Relaxed structures: amorphous SiO2/HfO2 with an oxide layer of 75% V and 25% Ra

Each slab has the added oxide between SiO2 below and HfO2 above. Learned potentials melted, quenched and relaxed it. DFT then relaxed only its middle, for up to 12 steps.

A slab (Hf24O113Ra2Si24V6), relaxed in r2SCAN:
169
Lattice="10.5 0 0 0 10.5 0 0 0 30" pbc="T T F"
O 3.506 0.895 5.097
O 6.03 0.002 5.224
O 0.724 1.404 5.248
O 8.492 1.073 5.325
O 3.828 8.836 5.536
Si 4.524 10.298 5.76
Si 2.151 1.126 5.98
Si 9.848 1.529 6.105
O 1.508 7.546 6.098
Si 7.138 0.727 6.17
O 4.62 3.964 6.209
O 7.426 4.479 6.154
O 1.972 4.996 6.306
O 9.909 5.659 6.388
O 9.697 3.078 6.511
Si 2.565 8.672 6.58
O 6.497 2.115 6.741
O 1.912 10.171 6.702
Si 6.124 3.7 6.812
Si 0.924 6.165 6.772
O 2.488 2.455 6.876
Si 3.104 3.962 6.877
Si 8.919 4.444 6.859
O 4.598 0.019 7.398
O 9.974 0.565 7.418
O 7.571 10.186 7.354
O 3.237 8.404 8.055
Si 8.942 10.105 8.236
O 3.309 4.565 8.342
O 0.801 6.593 8.341
O 6.092 4.233 8.356
O 8.658 4.427 8.478
O 9.435 8.549 8.47
Si 4.135 9.627 8.683
Si 4.682 4.439 9.242
Si 10.347 7.46 9.292
O 5.439 9.074 9.465
O 3.317 0.061 9.727
O 8.774 0.262 9.689
Si 8.579 4.994 10.002
O 4.555 3.095 10.128
O 9.498 6.34 10.121
O 0.834 8.328 10.221
O 4.693 5.711 10.269
O 7.138 5.473 10.492
O 8.793 3.78 11.073
Si 5.773 9.068 11.059
Si 8.537 0.01 11.271
Si 5.915 6.078 11.294
Si 3.324 0.061 11.357
O 7.011 10.013 11.41
O 6.204 7.616 11.512
Si 4.69 2.807 11.708
Si 0.735 9.009 11.678
O 4.398 9.439 11.837
O 9.724 9.559 11.834
O 1.826 10.209 11.851
O 3.897 1.431 11.985
O 8.604 1.41 12.034
O 6.309 2.809 12.026
Si 7.956 2.87 12.149
O 3.818 3.91 12.546
O 1.111 7.821 12.706
O 5.686 5.534 12.821
Si 4.231 5.179 13.477
O 3.386 6.584 13.461
O 8.357 3.338 13.665
Si 2.051 7.42 13.948
O 8.153 9.597 14.041
O 1.328 6.276 14.819
O 2.178 8.761 14.845
O 4.194 4.522 14.986
O 8.95 6.178 14.991
O 6.911 1.682 15.2
O 9.524 1.359 15.278
V 8.147 2.684 15.304
O 0.127 3.838 15.394
V 8.83 10.138 15.371
O 6.066 6.822 15.507
V 0.001 5.534 15.63
O 7.177 4.164 15.814
V 7.488 5.835 15.892
O 10.274 9.17 15.87
O 4.387 8.84 16.085
Si 1.387 9.459 16.116
O 1.575 0.582 16.176
Hf 0.511 2.244 16.631
O 7.746 9.956 16.632
V 3.756 4.432 16.701
V 4.916 7.451 16.692
O 2.308 3.578 17.018
O 3.691 6.162 17.022
Ra 5.338 0.608 17.248
O 8.935 2.799 17.161
O 0.081 5.892 17.18
O 7.836 6.118 17.429
O 4.977 3.614 17.487
O 1.805 8.757 17.508
O 5.67 7.847 18.149
Ra 8.953 8.375 18.488
O 0.565 2.236 18.579
Hf 8.691 3.224 19.124
O 6.86 2.022 19.185
O 3.568 2.163 19.446
O 0.258 10.084 19.425
O 7.099 4.503 19.486
O 3.569 4.664 19.493
Hf 1.849 8.842 19.514
O 3.693 10.014 19.466
O 10.403 4.413 19.607
O 6.781 9.828 19.553
Hf 1.836 3.384 19.69
Hf 5.306 3.289 19.757
Hf 5.175 8.653 20.035
O 0.737 7.305 20.068
O 3.369 7.551 20.107
O 8.963 1.846 20.561
O 8.653 6.904 20.666
Hf 7.138 0.697 20.929
Hf 10.375 5.831 21.033
Hf 0.015 0.599 21.063
Hf 3.525 0.822 21.051
O 1.67 1.985 21.12
Hf 7.188 5.721 21.104
Hf 3.689 5.864 21.062
O 5.593 6.991 21.054
O 5.354 1.856 21.218
O 1.834 4.826 21.431
O 5.279 4.513 21.485
O 1.878 9.888 21.481
O 8.773 4.518 21.635
O 5.22 9.882 21.613
O 8.803 10.026 21.576
O 0.059 0.549 23.196
O 3.555 0.547 23.2
O 7.058 0.548 23.202
O 0.061 5.798 23.192
O 3.546 5.799 23.192
O 7.051 5.798 23.188
O 0.06 3.272 23.395
O 3.558 3.271 23.393
O 7.062 3.273 23.39
O 0.054 8.524 23.388
O 3.553 8.523 23.393
O 7.055 8.522 23.385
Hf 1.808 4.389 23.681
Hf 5.308 4.388 23.674
Hf 8.811 4.387 23.677
Hf 1.804 9.64 23.681
Hf 5.305 9.64 23.684
Hf 8.806 9.64 23.68
Hf 0.06 1.801 24.784
Hf 3.559 1.802 24.784
Hf 7.06 1.805 24.784
Hf 0.054 7.054 24.777
Hf 3.551 7.05 24.778
Hf 7.053 7.052 24.773
O 5.301 5.759 25.143
O 8.804 5.762 25.144
O 1.807 0.509 25.156
O 5.308 0.51 25.157
O 8.813 0.509 25.154
O 1.811 2.952 25.211
O 5.312 2.952 25.203
O 8.809 2.953 25.21
O 1.805 5.76 25.154
O 1.8 8.202 25.207
O 5.306 8.2 25.206
O 8.801 8.202 25.204

A slab (Hf24O113Ra2Si24V6), relaxed in r2SCAN:
169
Lattice="10.5 0 0 0 10.5 0 0 0 30" pbc="T T F"
O 4.682 3.587 5.274
O 3.889 1.062 5.358
O 7.399 4.626 5.386
O 5.248 6.187 5.351
O 4.439 8.883 5.448
O 2.062 2.992 5.71
O 0.279 1.008 5.79
Si 5.783 4.693 5.769
Si 3.622 2.554 5.997
O 9.86 3.636 5.962
O 8.658 9.953 6.047
O 9.553 6.292 6.12
Si 5.192 7.603 6.146
Si 4.602 10.347 6.155
O 6.201 0.14 6.323
Si 0.587 2.57 6.282
Si 8.778 4.847 6.286
O 6.732 8.081 6.423
O 0.325 8.695 6.557
Si 10.162 10.208 6.588
Si 7.301 9.563 6.825
Si 10.303 7.266 7.211
O 5.727 4.439 7.362
O 4.367 7.405 7.516
O 3.867 2.398 7.616
O 4.069 10.345 7.7
O 8.222 4.952 7.833
O 1.017 6.368 7.827
O 0.714 2.523 7.898
O 10.142 0.188 8.142
O 7.586 9.566 8.428
Si 6.739 4.906 8.519
O 9.318 7.638 8.455
Si 4.22 1.172 8.642
Si 10.347 1.604 8.909
O 8.743 2.082 8.965
Si 4.479 6.776 8.989
O 5.843 1.394 9.06
O 3.2 5.802 9.23
O 5.96 6.134 9.213
Si 1.589 6.054 9.324
Si 8.525 8.697 9.425
Si 7.225 2.109 9.639
O 6.847 3.705 9.643
O 3.349 1.108 9.979
O 0.883 4.756 10.025
O 4.388 8.03 10.012
O 0.575 1.543 10.291
O 1.307 7.306 10.362
O 9.255 9.813 10.38
O 7.684 7.835 10.517
O 7.55 1.34 11.071
Si 8.59 0.183 11.601
Si 3.516 0.902 11.591
Si 0.342 4.607 11.564
O 9.219 4.808 11.561
Si 4.327 8.354 11.586
Si 0.64 1.619 11.893
O 4.106 9.924 11.851
Si 1.566 7.229 11.981
Si 7.294 8.086 12.085
O 4.481 2.036 12.198
O 2.049 0.957 12.29
O 0.655 3.189 12.265
O 3.142 7.482 12.257
O 5.703 7.932 12.304
O 1.112 5.737 12.438
O 9.81 0.868 12.451
O 7.789 9.585 12.484
O 6.638 4.294 12.9
V 8.124 5.151 12.926
O 0.72 8.295 12.859
O 7.956 6.916 12.986
Hf 5.431 2.812 13.718
O 8.913 4.714 14.251
O 7.187 1.916 14.377
Si 0.916 8.437 14.482
O 4.323 4.049 14.814
O 1.251 9.986 14.802
O 6.444 9.581 14.924
O 4.829 1.263 14.988
O 2.079 7.479 15.064
V 6.393 0.658 15.357
O 10.209 7.772 15.37
O 1.316 2.146 15.521
O 1.628 5.014 15.732
V 1.387 0.65 16.148
V 3.273 4.565 16.119
Ra 4.269 8.578 16.149
Ra 9.178 2.893 16.285
V 0.691 6.507 16.267
O 9.869 5.586 16.86
O 3.829 6.007 16.883
O 2.864 0.329 17.019
O 6.815 0.805 17.016
O 10.444 0.491 17.067
O 3.318 3.646 17.485
O 1.222 7.014 17.772
O 8.835 4.12 18.74
O 4.905 9.635 18.77
O 4.976 1.645 18.899
O 8.547 1.579 18.881
O 1.451 1.76 18.879
Hf 3.482 5.517 18.929
O 5.278 6.928 18.936
O 8.48 9.569 18.906
O 1.504 4.717 19.019
Hf 10.173 5.582 18.966
O 8.076 6.597 19.038
O 1.481 9.684 19.001
Hf 6.761 0.532 19.073
Hf 3.2 0.574 19.092
O 5.32 4.568 19.061
Hf 10.257 0.466 19.175
V 6.608 5.96 19.685
O 3.076 7.209 20.062
O 10.29 7.236 20.186
Hf 5.006 3.015 20.396
Hf 8.595 3.031 20.384
Hf 1.499 3.139 20.384
Hf 8.49 8.33 20.388
Hf 1.467 8.385 20.427
Hf 4.908 8.442 20.355
O 3.219 1.974 20.646
O 6.78 1.993 20.601
O 10.29 1.924 20.695
O 3.35 4.486 20.779
O 3.28 9.714 20.848
O 6.677 9.688 20.773
O 10.217 4.512 20.857
O 6.916 4.597 20.852
O 6.628 7.161 20.948
O 10.179 9.675 20.877
O 1.497 3.346 22.516
O 4.996 3.346 22.515
O 8.491 3.348 22.518
O 1.506 8.596 22.512
O 5.008 8.596 22.517
O 8.502 8.598 22.513
O 1.499 0.625 22.706
O 5 0.624 22.713
O 8.499 0.628 22.709
O 1.5 5.875 22.71
O 5.002 5.875 22.712
O 8.501 5.875 22.711
Hf 3.25 4.762 22.997
Hf 6.75 4.761 23
Hf 10.249 4.762 22.998
Hf 3.249 10.011 22.996
Hf 6.75 10.011 22.999
Hf 10.249 10.013 22.991
Hf 1.497 2.097 24.099
Hf 4.997 2.099 24.101
Hf 8.496 2.098 24.102
Hf 1.503 7.349 24.098
Hf 5.005 7.349 24.102
Hf 8.503 7.349 24.099
O 3.244 0.954 24.521
O 6.748 0.951 24.527
O 10.249 0.95 24.523
O 3.245 3.396 24.473
O 6.74 3.393 24.476
O 10.242 3.393 24.472
O 3.252 6.205 24.521
O 6.754 6.201 24.527
O 10.254 6.203 24.526
O 3.254 8.647 24.473
O 6.756 8.645 24.475
O 10.252 8.645 24.465

A slab (Hf24O113Ra2Si24V6), relaxed in r2SCAN:
169
Lattice="10.5 0 0 0 10.5 0 0 0 30" pbc="T T F"
O 6.951 3.549 5.192
O 6.337 0.711 5.262
O 8.089 6.135 5.518
O 4.456 2.57 5.563
O 9.718 8.455 5.575
Si 6.037 2.273 5.703
O 7.079 8.586 5.744
O 1.895 8.942 5.726
O 0.237 0.528 5.869
Si 8.378 7.651 6.11
O 2.039 2.406 6.199
Si 7.242 4.876 6.164
Si 0.393 9.435 6.168
O 4.548 9.423 6.233
Si 6.135 9.835 6.183
O 3.613 6.975 6.253
O 5.799 5.492 6.558
Si 3.227 8.515 6.581
O 9.952 2.892 6.69
Si 0.662 1.818 6.775
Si 3.451 2.865 6.818
O 3.433 4.455 7.1
Si 4.321 5.8 7.124
O 6.229 2.314 7.301
O 8.01 4.345 7.509
O 8.595 7.397 7.697
O 6.647 10.227 7.681
O 0.296 9.447 7.781
Si 8.977 3.139 7.973
O 3.767 2.085 8.236
O 2.76 8.645 8.155
Si 6.831 1.205 8.302
O 0.946 1.65 8.386
O 8.358 1.677 8.404
O 4.397 6.359 8.62
Si 1.286 8.733 8.842
O 0.512 7.299 9.019
Si 9.341 7.36 9.125
O 9.8 3.764 9.226
Si 0.537 0.862 9.773
O 8.707 6.063 9.808
O 6.445 1.185 9.85
Si 3.743 2.087 9.899
O 1.254 9.896 9.98
O 8.961 8.636 10.072
Si 4.107 6.568 10.205
O 7.46 3.78 10.297
Si 8.896 4.544 10.307
O 3.713 0.501 10.366
O 4.988 3.008 10.43
O 2.526 2.955 10.59
O 3.907 8.177 10.559
Si 6.508 2.572 10.736
O 2.846 5.647 10.695
O 10.108 1.401 10.837
O 5.379 5.913 10.963
Si 3.941 9.656 11.324
O 6.907 7.792 11.495
Si 2.647 4.292 11.599
Si 8.328 8.532 11.578
O 9.47 4.753 11.787
O 5.421 9.774 12.024
O 7.039 2.075 12.192
Si 6.191 6.537 12.195
O 8.024 9.987 12.224
O 9.266 7.475 12.424
O 2.865 9.546 12.536
O 3.891 4.093 12.647
O 1.4 4.417 12.61
V 6.559 0.421 12.741
Si 8.979 5.918 12.823
O 4.734 1.449 12.853
O 7.362 5.639 12.894
O 5.136 6.83 13.36
V 4.113 2.72 13.747
O 9.666 5.555 14.223
V 0.708 4.523 14.29
V 2.906 9.396 14.335
O 6.81 0.506 14.365
O 2.779 2.233 14.677
O 6.333 8.599 14.802
O 0.105 3.134 14.884
Si 5.189 7.462 14.852
O 3.611 7.895 15.034
O 1.462 9.458 15.035
O 3.954 10.493 15.044
O 5.147 2.921 15.065
Ra 7.91 3.071 15.188
O 1.637 5.27 15.402
O 5.498 6.313 15.966
V 6.454 9.913 16.155
Hf 3.89 1.613 16.396
O 5.822 0.95 16.768
O 7.922 10.102 16.94
O 5.445 8.873 17.069
Ra 1.714 7.486 17.202
O 5.943 3.97 17.286
V 5.145 5.403 17.44
O 3.341 0.026 17.674
O 2.861 2.562 17.779
O 8.139 2.682 17.753
O 3.505 5.194 17.755
Hf 7.64 1.048 18.717
O 5.973 5.814 18.94
Hf 4.613 9.38 18.892
O 0.825 5.665 19.011
O 1.191 9.681 19.034
O 0.71 2.431 19.134
Hf 2.243 0.989 19.186
O 5.966 2.115 19.166
Hf 2.17 4.122 19.216
O 6.556 9.711 19.213
Hf 7.206 3.964 19.253
O 4.065 7.653 19.51
O 8.607 5.184 19.847
O 8.979 0.062 20.087
O 3.911 0.254 20.214
O 8.268 2.497 20.247
O 3.079 2.592 20.326
O 3.242 5.176 20.482
O 9.066 7.963 20.511
Hf 10.212 6.012 20.64
Hf 0.142 9.329 20.645
Hf 4.878 6.126 20.707
Hf 4.924 2.006 20.833
Hf 10.144 2.335 20.788
Hf 7.466 9.22 20.882
O 5.924 4.103 21.014
O 0.916 0.705 21.218
O 0.596 4.123 21.188
O 0.983 7.599 21.259
O 6.286 7.646 21.293
O 6.406 0.566 21.366
O 4.914 2.375 22.91
O 10.165 2.374 22.903
O 4.915 5.874 22.911
O 10.165 5.875 22.905
O 4.916 9.373 22.91
O 10.166 9.374 22.905
O 2.193 2.369 23.105
O 7.441 2.37 23.106
O 2.193 5.87 23.104
O 7.441 5.87 23.105
O 2.194 9.37 23.102
O 7.443 9.369 23.106
Hf 1.081 0.619 23.389
Hf 6.33 0.618 23.395
Hf 1.08 4.12 23.388
Hf 6.329 4.12 23.394
Hf 1.08 7.619 23.388
Hf 6.329 7.62 23.394
Hf 3.666 2.368 24.495
Hf 8.918 2.369 24.489
Hf 3.665 5.869 24.494
Hf 8.917 5.869 24.49
Hf 3.665 9.368 24.493
Hf 8.918 9.368 24.492
O 2.521 0.619 24.917
O 4.961 0.621 24.867
O 7.773 0.619 24.918
O 10.212 0.623 24.862
O 2.52 4.12 24.916
O 4.961 4.121 24.868
O 7.772 4.12 24.916
O 10.212 4.121 24.86
O 2.52 7.619 24.915
O 4.961 7.622 24.868
O 7.772 7.618 24.919
O 10.213 7.622 24.863

A slab (Hf24O113Ra2Si24V6), relaxed in r2SCAN:
169
Lattice="10.5 0 0 0 10.5 0 0 0 30" pbc="T T F"
O 7.549 8.555 5.206
O 10.416 8.448 5.343
O 9.002 6.321 5.387
O 5.518 10.246 5.55
O 6.22 2.295 5.737
Si 8.935 7.883 5.747
O 3.552 1.296 5.847
O 8.865 1.651 5.931
O 2.024 6.709 6
O 2.268 9.375 5.959
O 0.997 1.225 6.076
O 0.493 4.634 6.146
Si 5.123 1.172 6.228
O 8.237 4.099 6.197
Si 1.264 8.144 6.246
Si 6.49 9.203 6.285
Si 7.66 2.62 6.449
Si 9.44 5.14 6.415
Si 2.34 0.419 6.481
Si 10.136 1.412 6.901
Si 1.809 5.321 6.866
O 5.609 8.139 7.14
O 3.163 4.462 7.168
O 7.305 10.165 7.333
O 8.773 8.165 7.355
O 9.89 0.076 7.779
O 0.75 8.021 7.795
O 5.156 1.197 7.865
O 10.246 2.674 7.929
O 9.471 5.821 7.893
O 2.434 0.303 8.091
O 7.465 2.416 8.053
Si 8.641 9.618 8.057
O 1.423 5.681 8.419
O 5.323 3.706 8.566
Si 4.047 4.688 8.56
O 4.529 6.225 8.572
Si 0.167 6.698 8.592
Si 5.025 7.752 8.616
Si 6.013 2.256 8.762
O 3.753 8.69 9.033
Si 2.946 10.03 9.4
Si 10.204 2.87 9.57
O 8.414 9.319 9.648
O 6.157 8.007 9.686
O 3.267 4.252 9.881
O 1.198 2.538 10.136
O 9.883 4.374 10.054
O 0.018 6.828 10.203
O 3.826 0.523 10.348
O 6.362 1.856 10.271
O 9.051 1.994 10.318
O 1.622 9.622 10.273
Si 7.319 8.588 10.629
Si 2.256 3.534 10.891
Si 7.68 2.351 11.125
Si 0.023 5.439 11.116
O 7.467 3.908 11.456
O 7.749 7.307 11.487
O 1.436 4.758 11.583
O 6.696 9.663 11.66
Si 3.678 1.057 11.883
O 3.139 2.591 11.886
V 1.444 9.356 11.991
O 1.94 7.893 12.321
Hf 7.499 5.603 12.414
O 9.602 5.646 12.415
O 7.622 1.482 12.491
O 2.593 0.069 12.593
O 10.256 9.663 12.576
O 5.044 0.899 12.738
Si 6.556 0.299 12.785
O 5.479 5.709 13.049
O 8.058 5.461 14.331
V 10.294 9.654 14.336
O 6.922 10.188 14.256
V 4.492 5.502 14.445
O 9.625 7.828 14.401
O 0.776 5.457 14.494
O 3.207 4.285 14.618
V 9.634 6.147 14.637
O 1.336 9.383 14.647
O 10.09 0.888 14.787
O 3.192 6.656 15.041
Si 2.142 5.352 15.363
O 5.5 5.361 15.689
V 6.798 0.105 16.01
O 5.389 0.865 16.12
O 9.385 9.607 16.155
O 9.501 6.093 16.337
Si 9.641 0.749 16.375
Ra 3.555 9.091 16.436
O 8.095 1.274 16.586
O 1.842 5.097 16.895
O 6.614 9.216 16.966
O 1.203 8.243 17.202
Hf 9.769 7.921 17.305
O 0.263 1.213 17.398
Ra 6.925 4.958 17.889
O 8.16 7.389 18.514
O 5.375 2.663 18.739
O 2.652 3.197 18.765
O 5.399 7.068 18.828
O 10.061 9.39 18.797
O 0.111 3.458 18.939
Hf 1.56 5.044 18.913
O 0.104 6.669 18.927
O 2.71 6.812 18.904
O 2.313 10.277 18.945
O 5.194 10.363 19.008
Hf 1.362 1.688 19.087
Hf 6.597 8.644 19.216
Hf 1.453 8.4 19.282
O 7.62 0.056 19.364
V 6.35 1.471 19.487
O 7.728 2.454 19.82
O 8.211 5.082 20.207
Hf 4.011 3.335 20.403
Hf 4.156 6.723 20.394
Hf 9.219 6.76 20.436
Hf 9.389 3.504 20.493
O 2.85 4.971 20.523
Hf 9.257 10.058 20.463
Hf 3.831 10.245 20.5
O 10.445 1.415 20.676
O 2.865 1.574 20.683
O 2.902 8.487 20.741
O 8.045 8.448 20.77
O 5.313 4.945 20.861
O 5.4 8.56 20.933
O 5.479 1.51 20.98
O 0.168 5.082 20.963
O 0.174 8.478 20.973
O 4.237 3.26 22.587
O 9.489 3.264 22.577
O 4.238 6.757 22.586
O 9.489 6.756 22.576
O 4.242 10.257 22.585
O 9.492 10.256 22.576
O 1.516 3.252 22.779
O 6.763 3.256 22.782
O 1.517 6.752 22.781
O 6.765 6.755 22.782
O 1.519 10.253 22.776
O 6.766 10.255 22.777
Hf 0.407 1.501 23.061
Hf 5.654 1.504 23.07
Hf 0.403 5.002 23.064
Hf 5.652 5.006 23.072
Hf 0.406 8.501 23.061
Hf 5.655 8.505 23.07
Hf 2.987 3.251 24.171
Hf 8.241 3.255 24.164
Hf 2.988 6.751 24.171
Hf 8.242 6.753 24.165
Hf 2.989 10.251 24.168
Hf 8.243 10.254 24.162
O 4.285 1.505 24.542
O 9.536 1.507 24.53
O 4.282 5.006 24.545
O 9.535 5.007 24.538
O 4.284 8.504 24.542
O 9.537 8.504 24.533
O 1.842 1.5 24.592
O 7.097 1.504 24.592
O 1.841 5 24.594
O 7.095 5.005 24.595
O 1.842 8.503 24.592
O 7.096 8.506 24.593

A slab (Hf24O113Ra2Si24V6), relaxed in r2SCAN:
169
Lattice="10.5 0 0 0 10.5 0 0 0 30" pbc="T T F"
O 5.884 4.93 5.226
O 6.747 2.186 5.312
O 7.482 9.965 5.379
O 4.007 6.961 5.511
O 6.456 7.503 5.524
O 4.28 2.982 5.675
O 2.08 8.963 5.719
O 2.395 1.121 5.794
O 1.597 6.34 5.848
Si 5.82 3.424 5.882
O 1.711 3.65 5.878
Si 5.43 6.338 5.954
Si 7.099 0.85 6.179
Si 2.645 7.499 6.2
O 8.898 7.745 6.237
Si 7.484 8.54 6.19
Si 2.865 2.581 6.315
O 9.919 5.189 6.298
Si 1.023 4.974 6.489
Si 1.762 10.338 6.549
O 0.201 0.15 6.879
O 5.765 0.5 7.079
Si 9.241 6.435 7.127
O 8.332 1.097 7.199
O 6.34 3.605 7.423
O 5.428 6.012 7.569
O 7.07 8.876 7.738
O 7.943 5.783 7.819
O 2.886 7.628 7.805
O 3.097 2.569 7.915
Si 9.657 0.679 8.009
O 2.472 10.2 7.993
O 1.308 4.886 8.092
Si 6.574 5.019 8.206
O 10.321 6.966 8.248
Si 6.027 9.979 8.329
Si 3.154 8.936 8.727
O 10.076 2.051 8.803
Si 2.303 3.763 8.777
O 9.47 9.69 8.845
O 4.735 9.194 8.857
Si 9.908 8.187 9.441
O 6.598 0.39 9.538
O 3.469 4.456 9.612
O 6.356 4.892 9.787
O 1.445 3.144 9.983
O 1.119 0.549 10.137
Si 0.408 1.981 10.256
O 2.789 8.882 10.27
O 8.92 7.271 10.376
O 0.409 8.646 10.674
Si 1.59 9.726 10.921
Si 6.674 0.754 11.111
O 7.398 2.224 11.219
Si 3.232 4.401 11.223
Si 5.881 5.535 11.213
O 6.197 7.129 11.184
O 8.809 4.81 11.364
O 4.36 5.436 11.626
O 1.899 5.082 11.729
O 5.146 0.796 11.753
O 10.382 2.152 11.783
O 3.342 2.847 11.815
Si 9.128 6.392 11.753
O 7.397 9.957 11.787
Si 7.845 3.612 12.011
O 6.536 4.503 12.31
V 6.907 8.286 12.34
O 2.266 10.388 12.267
V 3.567 1.21 12.407
O 0.017 6.476 12.541
O 8.163 7.165 12.85
Si 1.168 5.483 13.114
Si 10.159 2.744 13.342
O 8.574 3.087 13.338
O 5.927 8.484 13.544
O 0.537 4.065 13.615
O 3.573 1.296 13.984
O 4.895 5.664 14.051
O 2.079 6.206 14.204
O 10.428 1.716 14.564
O 5.464 2.833 14.728
V 5.878 4.598 14.938
O 7.436 5.057 15.065
Hf 3.63 6.247 15.555
Ra 2.184 10.061 15.746
O 5.249 0.154 15.876
O 4.308 8.01 15.955
V 5.247 1.824 16.168
V 10.187 2.196 16.377
O 5.152 5.024 16.442
O 9.835 3.752 16.592
O 6.629 2.161 17
O 7.61 8.967 16.952
O 1.211 1.808 17.067
O 2.507 5.702 17.058
O 8.995 1.314 17.242
O 3.829 2.075 17.171
O 10.39 9.162 17.172
Hf 5.484 9.046 17.28
Ra 7.724 5.576 17.731
V 8.966 9.115 17.99
O 3.618 9.473 18.032
O 5.868 7.563 18.567
O 6.167 0.13 18.728
Hf 7.614 1.606 18.801
Hf 2.556 2.195 18.773
O 1.159 3.729 18.945
Hf 2.313 5.484 18.95
O 1.098 7.218 18.983
O 8.977 7.718 19.023
O 6.797 3.444 19.099
O 1.603 0.285 19.215
O 3.719 4.053 19.323
O 8.925 10.308 19.342
Hf 2.427 8.794 19.459
O 3.474 6.914 19.762
O 9.259 2.156 20.026
O 4.006 1.707 20.117
O 9.218 5.319 20.167
Hf 5.347 3.544 20.398
Hf 5.215 0.131 20.524
Hf 0.037 0.441 20.462
Hf 10.382 3.746 20.515
Hf 10.272 7.006 20.452
Hf 5.29 7.341 20.46
O 3.845 9.149 20.781
O 6.017 5.472 20.892
O 0.794 8.97 20.916
O 6.47 1.785 20.968
O 1.157 2.062 21.018
O 1.171 5.475 20.966
O 6.428 8.959 21.026
O 5.181 0.222 22.619
O 10.43 0.224 22.617
O 5.177 3.711 22.621
O 10.426 3.712 22.627
O 5.179 7.212 22.614
O 10.428 7.21 22.617
O 2.454 0.215 22.808
O 7.704 0.218 22.815
O 2.451 3.711 22.821
O 7.702 3.715 22.824
O 2.45 7.208 22.805
O 7.702 7.216 22.812
Hf 1.335 1.962 23.107
Hf 6.586 1.966 23.109
Hf 1.334 5.459 23.106
Hf 6.586 5.464 23.104
Hf 1.339 8.962 23.094
Hf 6.589 8.966 23.102
Hf 3.92 0.211 24.198
Hf 9.174 0.216 24.202
Hf 3.922 3.709 24.204
Hf 9.17 3.714 24.21
Hf 3.919 7.209 24.194
Hf 9.171 7.215 24.199
O 2.771 1.957 24.633
O 5.21 1.964 24.578
O 8.023 1.964 24.638
O 10.462 1.961 24.581
O 2.772 5.465 24.63
O 5.21 5.463 24.57
O 8.021 5.47 24.632
O 10.461 5.466 24.578
O 2.772 8.96 24.619
O 5.21 8.963 24.566
O 8.023 8.965 24.63
O 10.462 8.966 24.561
